Relaxed crystal structures

Na2PbNiO4 (P2/m), relaxed in r2SCAN:
{"group": "P2/m", "cell": {"a": 5.441, "b": 3.235, "c": 5.671, "beta": 108.14}, "sites": [["Na", "1a", 0, 0, 0], ["Na", "1e", 0.5, 0.5, 0], ["Pb", "1f", 0, 0.5, 0.5], ["Ni", "1g", 0.5, 0, 0.5], ["O", "2m", 0.2503, 0, 0.7196], ["O", "2n", 0.2686, 0.5, 0.2946]]}

Cu2GaO2(BO3) (P21/c), relaxed in r2SCAN:
{"group": "P2_1/c", "cell": {"a": 3.049, "b": 9.284, "c": 12.12, "beta": 91.03}, "sites": [["Ga", "2a", 0, 0, 0], ["Ga", "2d", 0.5, 0, 0.5], ["Cu", "4e", 0.0568, 0.0021, 0.2784], ["Cu", "4e", 0.5179, 0.7325, 0.6257], ["B", "4e", 0.4377, 0.722, 0.3635], ["O", "4e", 0.0463, 0.5945, 0.6395], ["O", "4e", 0.0705, 0.1048, 0.4206], ["O", "4e", 0.3611, 0.6574, 0.2647], ["O", "4e", 0.4887, 0.6374, 0.4587], ["O", "4e", 0.4636, 0.6311, 0.87]]}
